Relaxed structures from a DFT study of ZnEt2 adsorbed on diamond(100)-(2×1), with one H on each dimer atom

They can include metastable forms and reference structures, such as a clean host or a free molecule. Learned potentials proposed many of the starting structures, and made any amorphous part.

A slab (C132H42Zn), relaxed in r2SCAN+rVV10 with the first 64 atoms held:
175
Lattice="10.0616 0 0 0 10.0616 0 0 0 32" pbc="T T F"
H 0 0.053 5.001
H 2.515 0.054 5
H 5.031 0.055 5
H 7.546 0.054 5
H 0 2.539 5.028
H 2.516 2.54 5.028
H 5.031 2.541 5.029
H 7.546 2.54 5.028
H 0 5.085 5
H 2.516 5.085 5
H 5.031 5.085 5.001
H 7.546 5.085 5
H 0 7.57 5.028
H 2.517 7.57 5.029
H 5.031 7.57 5.028
H 7.545 7.57 5.029
C 0 0.473 6.012
C 2.515 0.473 6.011
C 5.031 0.474 6.012
C 7.546 0.473 6.011
C 0 2.096 6.029
C 2.515 2.097 6.029
C 5.031 2.097 6.03
C 7.546 2.097 6.029
C 0 5.504 6.012
C 2.515 5.504 6.012
C 5.031 5.504 6.012
C 7.546 5.504 6.012
C 0 7.127 6.03
C 2.516 7.127 6.03
C 5.031 7.127 6.029
C 7.546 7.127 6.03
C 1.258 0.11 6.818
C 3.773 0.11 6.818
C 6.288 0.11 6.818
C 8.804 0.11 6.818
C 1.258 2.446 6.843
C 3.773 2.446 6.844
C 6.289 2.446 6.844
C 8.804 2.446 6.843
C 1.258 5.141 6.818
C 3.773 5.141 6.819
C 6.288 5.141 6.819
C 8.804 5.141 6.818
C 1.258 7.477 6.843
C 3.774 7.477 6.843
C 6.288 7.477 6.843
C 8.804 7.477 6.843
C 1.258 3.808 7.638
C 3.773 3.808 7.638
C 6.289 3.808 7.638
C 8.804 3.808 7.638
C 1.258 8.839 7.638
C 3.773 8.839 7.638
C 6.288 8.839 7.638
C 8.804 8.839 7.638
C 1.258 1.258 7.823
C 3.773 1.258 7.823
C 6.288 1.258 7.823
C 8.804 1.258 7.823
C 1.258 6.289 7.823
C 3.773 6.289 7.824
C 6.288 6.289 7.824
C 8.804 6.289 7.823
C 0 3.809 8.563
C 2.515 3.809 8.563
C 5.031 3.808 8.563
C 7.546 3.809 8.563
C 0 8.839 8.563
C 2.515 8.839 8.563
C 5.031 8.839 8.564
C 7.546 8.839 8.563
C 0 1.261 8.674
C 2.515 1.261 8.675
C 5.031 1.261 8.675
C 7.546 1.261 8.674
C 0 6.292 8.675
C 2.515 6.292 8.675
C 5.031 6.292 8.676
C 7.546 6.292 8.675
C 0 2.556 9.456
C 2.516 2.556 9.457
C 5.031 2.556 9.457
C 7.546 2.556 9.456
C 0 7.586 9.456
C 2.515 7.587 9.457
C 5.031 7.587 9.457
C 7.546 7.587 9.457
C 0 0.008 9.568
C 2.515 0.008 9.569
C 5.031 0.008 9.569
C 7.546 0.008 9.568
C 0 5.039 9.568
C 2.515 5.039 9.569
C 5.031 5.039 9.569
C 7.546 5.039 9.569
C 1.258 2.558 10.308
C 3.773 2.558 10.308
C 6.288 2.558 10.308
C 8.804 2.558 10.306
C 1.258 7.589 10.309
C 3.773 7.589 10.309
C 6.288 7.589 10.309
C 8.804 7.589 10.307
C 1.258 0.009 10.494
C 3.773 0.009 10.494
C 6.288 0.009 10.494
C 8.804 0.009 10.493
C 1.258 5.04 10.494
C 3.773 5.039 10.495
C 6.288 5.04 10.495
C 8.804 5.04 10.493
C 1.258 1.371 11.289
C 3.773 1.371 11.289
C 6.288 1.371 11.289
C 8.804 1.371 11.286
C 1.258 3.707 11.313
C 3.773 3.706 11.314
C 6.288 3.707 11.313
C 8.804 3.707 11.311
C 1.258 6.402 11.29
C 3.773 6.402 11.29
C 6.288 6.402 11.29
C 8.804 6.401 11.289
C 1.258 8.738 11.314
C 3.773 8.738 11.314
C 6.288 8.738 11.314
C 8.804 8.738 11.312
C 2.516 1.72 12.103
C 5.03 1.72 12.103
C 7.548 1.722 12.1
C 10.06 1.722 12.1
C -0.001 3.344 12.118
C 2.515 3.343 12.121
C 5.031 3.343 12.121
C 7.547 3.344 12.118
C 0 6.752 12.102
C 2.515 6.752 12.103
C 5.031 6.752 12.103
C 7.546 6.752 12.102
C -0.001 8.374 12.118
C 2.515 8.375 12.12
C 5.031 8.375 12.12
C 7.547 8.374 12.118
H 2.517 1.28 13.106
H 5.029 1.28 13.105
H 7.548 1.278 13.101
H 10.059 1.278 13.101
H 2.516 3.762 13.133
H 5.03 3.762 13.133
H 7.549 3.766 13.129
H 10.058 3.766 13.129
H 0 6.312 13.105
H 2.515 6.311 13.106
H 5.031 6.311 13.106
H 7.546 6.312 13.105
H 2.517 8.794 13.132
H 5.029 8.794 13.132
H 7.549 8.793 13.13
H 10.059 8.793 13.13
H 1.063 10.001 14.789
H 6.467 9.999 14.783
H 1.04 2.488 14.889
H 6.484 2.486 14.89
Zn 8.794 0.464 15.584
C 0.668 0.473 15.661
C 6.859 0.469 15.657
C 6.224 1.862 15.749
H 2.394 1.82 15.787
H 5.13 1.812 15.783
C 1.3 1.868 15.75
H 0.966 9.936 16.53
H 6.561 9.929 16.523
H 0.973 2.406 16.644
H 6.548 2.398 16.645

A slab (C132H42Zn), relaxed in r2SCAN+rVV10 with the first 64 atoms held:
175
Lattice="10.0616 0 0 0 10.0616 0 0 0 32" pbc="T T F"
H 0 0.053 5.001
H 2.515 0.054 5
H 5.031 0.055 5
H 7.546 0.054 5
H 0 2.539 5.028
H 2.516 2.54 5.028
H 5.031 2.541 5.029
H 7.546 2.54 5.028
H 0 5.085 5
H 2.516 5.085 5
H 5.031 5.085 5.001
H 7.546 5.085 5
H 0 7.57 5.028
H 2.517 7.57 5.029
H 5.031 7.57 5.028
H 7.545 7.57 5.029
C 0 0.473 6.012
C 2.515 0.473 6.011
C 5.031 0.474 6.012
C 7.546 0.473 6.011
C 0 2.096 6.029
C 2.515 2.097 6.029
C 5.031 2.097 6.03
C 7.546 2.097 6.029
C 0 5.504 6.012
C 2.515 5.504 6.012
C 5.031 5.504 6.012
C 7.546 5.504 6.012
C 0 7.127 6.03
C 2.516 7.127 6.03
C 5.031 7.127 6.029
C 7.546 7.127 6.03
C 1.258 0.11 6.818
C 3.773 0.11 6.818
C 6.288 0.11 6.818
C 8.804 0.11 6.818
C 1.258 2.446 6.843
C 3.773 2.446 6.844
C 6.289 2.446 6.844
C 8.804 2.446 6.843
C 1.258 5.141 6.818
C 3.773 5.141 6.819
C 6.288 5.141 6.819
C 8.804 5.141 6.818
C 1.258 7.477 6.843
C 3.774 7.477 6.843
C 6.288 7.477 6.843
C 8.804 7.477 6.843
C 1.258 3.808 7.638
C 3.773 3.808 7.638
C 6.289 3.808 7.638
C 8.804 3.808 7.638
C 1.258 8.839 7.638
C 3.773 8.839 7.638
C 6.288 8.839 7.638
C 8.804 8.839 7.638
C 1.258 1.258 7.823
C 3.773 1.258 7.823
C 6.288 1.258 7.823
C 8.804 1.258 7.823
C 1.258 6.289 7.823
C 3.773 6.289 7.824
C 6.288 6.289 7.824
C 8.804 6.289 7.823
C 0 3.809 8.563
C 2.515 3.809 8.563
C 5.031 3.808 8.563
C 7.546 3.809 8.563
C 0 8.839 8.563
C 2.515 8.839 8.563
C 5.031 8.839 8.564
C 7.546 8.839 8.563
C 0 1.261 8.674
C 2.515 1.261 8.675
C 5.031 1.261 8.675
C 7.546 1.261 8.674
C 0 6.292 8.675
C 2.515 6.292 8.675
C 5.031 6.292 8.676
C 7.546 6.292 8.675
C 0 2.556 9.456
C 2.516 2.556 9.457
C 5.031 2.556 9.457
C 7.546 2.556 9.456
C 0 7.586 9.457
C 2.515 7.587 9.457
C 5.031 7.587 9.457
C 7.546 7.587 9.457
C 0 0.008 9.568
C 2.516 0.008 9.569
C 5.031 0.008 9.569
C 7.546 0.008 9.568
C 0 5.039 9.568
C 2.515 5.039 9.569
C 5.031 5.039 9.569
C 7.546 5.039 9.569
C 1.258 2.558 10.308
C 3.773 2.558 10.309
C 6.288 2.558 10.308
C 8.804 2.558 10.306
C 1.258 7.589 10.309
C 3.773 7.589 10.309
C 6.288 7.589 10.309
C 8.804 7.589 10.308
C 1.258 0.009 10.494
C 3.773 0.009 10.495
C 6.288 0.009 10.494
C 8.804 0.009 10.493
C 1.258 5.04 10.494
C 3.773 5.04 10.495
C 6.289 5.04 10.495
C 8.804 5.04 10.493
C 1.258 1.371 11.289
C 3.773 1.371 11.29
C 6.288 1.371 11.289
C 8.804 1.371 11.286
C 1.258 3.707 11.313
C 3.773 3.707 11.314
C 6.288 3.707 11.313
C 8.804 3.707 11.311
C 1.258 6.402 11.29
C 3.773 6.402 11.29
C 6.288 6.402 11.29
C 8.804 6.401 11.289
C 1.258 8.738 11.314
C 3.773 8.738 11.314
C 6.288 8.738 11.314
C 8.804 8.738 11.312
C 2.516 1.721 12.104
C 5.031 1.721 12.104
C 7.548 1.721 12.099
C 10.06 1.721 12.099
C 2.515 3.344 12.12
C 5.031 3.344 12.12
C 7.547 3.343 12.118
C 10.061 3.343 12.118
C 0 6.752 12.102
C 2.515 6.752 12.103
C 5.031 6.752 12.103
C 7.546 6.752 12.102
C -0.001 8.375 12.119
C 2.516 8.375 12.12
C 5.031 8.375 12.12
C 7.547 8.375 12.119
H 2.517 1.281 13.106
H 5.03 1.281 13.106
H 7.549 1.277 13.101
H 10.059 1.277 13.1
H 2.516 3.763 13.132
H 5.03 3.764 13.132
H 7.549 3.764 13.129
H 10.059 3.764 13.13
H 0 6.312 13.105
H 2.515 6.311 13.106
H 5.031 6.311 13.106
H 7.546 6.312 13.105
H 2.517 8.795 13.132
H 5.029 8.795 13.132
H 7.549 8.793 13.131
H 10.058 8.793 13.131
H 6.47 0.019 14.797
H 1.045 10.052 14.778
H 1.066 2.534 14.923
H 6.491 2.567 14.914
C 1.307 0.524 15.696
H 2.401 0.566 15.735
H 5.12 0.632 15.74
C 6.214 0.569 15.706
C 0.677 1.921 15.743
Zn 8.803 1.947 15.672
C 6.868 1.956 15.741
H 0.981 9.961 16.531
H 6.525 10.011 16.551
H 0.981 2.432 16.665
H 6.571 2.48 16.657
